Relaxed structures: Pnma PdSi(011) on Fm-3m Al(100)

2 cells of PdSi(011) on 10 of Al(100), with [100] along [011]; the film is strained by +0.5% and +0.0% in the plane and −0.2% along its normal. The learned potential PET-MAD placed the film on the substrate, for up to three pairs of terminations. DFT then relaxed up to 6 Å on each side of the interface, with the rest of the substrate held and the rest of the film rigid, and the same atoms of each slab alone.

The interface (60 Al, 32 Pd and 32 Si atoms), relaxed in r2SCAN+rVV10:
124
Lattice="5.6254 0 0 0 14.0635 0 0 0 35.84" pbc="T T F"
Al 1.404 1.403 6.797
Al 4.217 1.403 6.797
Al 1.404 4.216 6.797
Al 4.217 4.216 6.797
Al 1.404 7.028 6.797
Al 4.217 7.028 6.797
Al 1.404 9.841 6.797
Al 4.217 9.841 6.797
Al 1.404 12.654 6.797
Al 4.217 12.654 6.797
Al 2.81 2.811 8.826
Al 5.623 2.811 8.826
Al 2.81 5.624 8.826
Al 5.623 5.624 8.826
Al 2.81 8.436 8.826
Al 5.623 8.436 8.826
Al 2.81 11.249 8.826
Al 5.623 11.249 8.826
Al 2.81 14.062 8.826
Al 5.623 14.062 8.826
Al 1.406 1.406 10.84
Al 4.219 1.406 10.84
Al 1.406 4.219 10.84
Al 4.219 4.219 10.84
Al 1.406 7.032 10.84
Al 4.219 7.032 10.84
Al 1.406 9.844 10.84
Al 4.219 9.844 10.84
Al 1.406 12.657 10.84
Al 4.219 12.657 10.84
Al 0.01 0.001 12.814
Al 0.014 2.827 12.848
Al 2.808 2.832 12.835
Al 2.809 11.228 12.835
Al 2.797 14.061 12.839
Al 2.799 5.625 12.864
Al 5.625 5.644 12.878
Al 2.796 8.436 12.88
Al 5.623 8.421 12.875
Al 0.018 11.234 12.857
Al 4.232 1.404 14.795
Al 4.229 12.655 14.789
Al 1.429 1.416 14.854
Al 1.385 4.231 14.901
Al 4.202 4.218 14.89
Al 1.406 7.032 14.935
Al 1.392 9.839 14.922
Al 4.198 9.854 14.898
Al 1.418 12.643 14.858
Al 4.201 7.034 14.959
Al 5.574 14.047 16.603
Al 2.915 2.725 16.739
Al 2.884 11.367 16.734
Al 5.575 8.447 16.836
Al 0.024 2.789 16.88
Al 2.769 5.571 16.904
Al 5.515 5.582 16.926
Al 2.829 0.019 16.957
Al 2.829 8.518 17.015
Al 5.607 11.239 17.009
Si 1.824 3.613 18.731
Si 1.026 7.057 18.663
Si 0.92 0.05 18.801
Si 1.854 10.527 18.757
Pd 5.56 9.193 19.41
Pd 2.858 12.717 19.363
Pd 5.596 2.217 19.502
Pd 2.865 5.706 19.516
Pd 2.78 1.468 19.625
Pd 0.03 5.023 19.7
Pd 2.777 8.498 19.714
Pd 0.042 11.989 19.682
Si 4.619 0.063 20.429
Si 3.777 3.582 20.448
Si 4.677 7.124 20.458
Si 3.793 10.631 20.451
Si 1.802 12.167 21.544
Si 1.045 1.62 21.587
Si 1.787 5.136 21.617
Si 1.007 8.652 21.574
Pd 2.855 0.196 22.345
Pd 5.584 3.705 22.347
Pd 2.849 7.237 22.361
Pd 5.594 10.752 22.356
Pd 2.783 3.093 22.692
Pd 0.029 6.611 22.69
Pd 2.783 10.133 22.675
Pd 0.034 13.643 22.662
Si 4.613 1.661 23.452
Si 3.831 5.187 23.457
Si 4.608 8.709 23.452
Si 3.832 12.219 23.452
Si 0.98 3.239 24.543
Si 1.835 6.753 24.542
Si 0.98 10.271 24.543
Si 1.835 13.785 24.542
Pd 2.82 1.827 25.319
Pd 5.619 5.342 25.318
Pd 2.82 8.859 25.319
Pd 5.619 12.373 25.318
Pd 0.03 1.175 25.613
Pd 2.786 4.692 25.618
Pd 0.03 8.207 25.613
Pd 2.786 11.723 25.618
Si 4.634 3.291 26.375
Si 3.806 6.809 26.379
Si 4.634 10.322 26.375
Si 3.806 13.84 26.379
Si 1.811 1.234 27.568
Si 1.007 4.755 27.571
Si 1.811 8.265 27.568
Si 1.007 11.787 27.571
Pd 2.884 3.333 28.163
Pd 5.557 6.849 28.16
Pd 2.884 10.365 28.163
Pd 5.557 13.881 28.16
Pd 5.622 2.632 28.439
Pd 2.824 6.146 28.448
Pd 5.622 9.664 28.439
Pd 2.824 13.178 28.448
Si 3.766 1.248 29.177
Si 4.683 4.761 29.181
Si 3.766 8.28 29.177
Si 4.683 11.793 29.181

The strained slab of Pnma PdSi(011) alone (32 Pd and 32 Si atoms), relaxed in r2SCAN+rVV10:
64
Lattice="5.6254 0 0 0 14.0635 0 0 0 24" pbc="T T F"
Si 0.958 0.15 6.745
Si 1.848 3.666 6.746
Si 0.958 7.182 6.745
Si 1.848 10.698 6.746
Pd 0.009 2.27 7.566
Pd 2.797 5.786 7.565
Pd 0.009 9.302 7.566
Pd 2.797 12.818 7.565
Pd 2.745 1.558 7.791
Pd 0.061 5.074 7.791
Pd 2.745 8.59 7.791
Pd 0.061 12.106 7.791
Si 4.628 0.146 8.378
Si 3.804 3.662 8.379
Si 4.628 7.178 8.378
Si 3.804 10.694 8.379
Si 1.019 1.567 9.601
Si 1.787 5.083 9.6
Si 1.019 8.599 9.601
Si 1.787 12.114 9.6
Pd 2.84 0.144 10.359
Pd 5.592 3.66 10.359
Pd 2.84 7.176 10.359
Pd 5.592 10.692 10.359
Pd 0.016 6.566 10.65
Pd 0.016 13.598 10.65
Pd 2.79 3.051 10.65
Pd 2.79 10.083 10.65
Si 4.606 1.617 11.443
Si 3.825 5.133 11.444
Si 4.606 8.649 11.443
Si 3.825 12.165 11.444
Si 0.976 3.195 12.538
Si 1.83 6.709 12.537
Si 0.976 10.227 12.538
Si 1.83 13.74 12.537
Pd 2.816 1.783 13.314
Pd 5.615 5.297 13.313
Pd 2.816 8.814 13.314
Pd 5.615 12.329 13.313
Pd 0.026 1.13 13.608
Pd 2.782 4.647 13.613
Pd 0.026 8.162 13.608
Pd 2.782 11.679 13.613
Si 4.63 3.246 14.37
Si 3.801 6.764 14.374
Si 4.63 10.278 14.37
Si 3.801 13.796 14.374
Si 1.807 1.189 15.563
Si 1.003 4.711 15.565
Si 1.807 8.221 15.563
Si 1.003 11.743 15.565
Pd 2.88 3.288 16.158
Pd 5.552 6.804 16.155
Pd 2.88 10.32 16.158
Pd 5.552 13.836 16.155
Pd 5.618 2.588 16.434
Pd 2.82 6.101 16.443
Pd 5.618 9.619 16.434
Pd 2.82 13.133 16.443
Si 3.762 1.203 17.172
Si 4.678 4.717 17.176
Si 3.762 8.235 17.172
Si 4.678 11.749 17.176
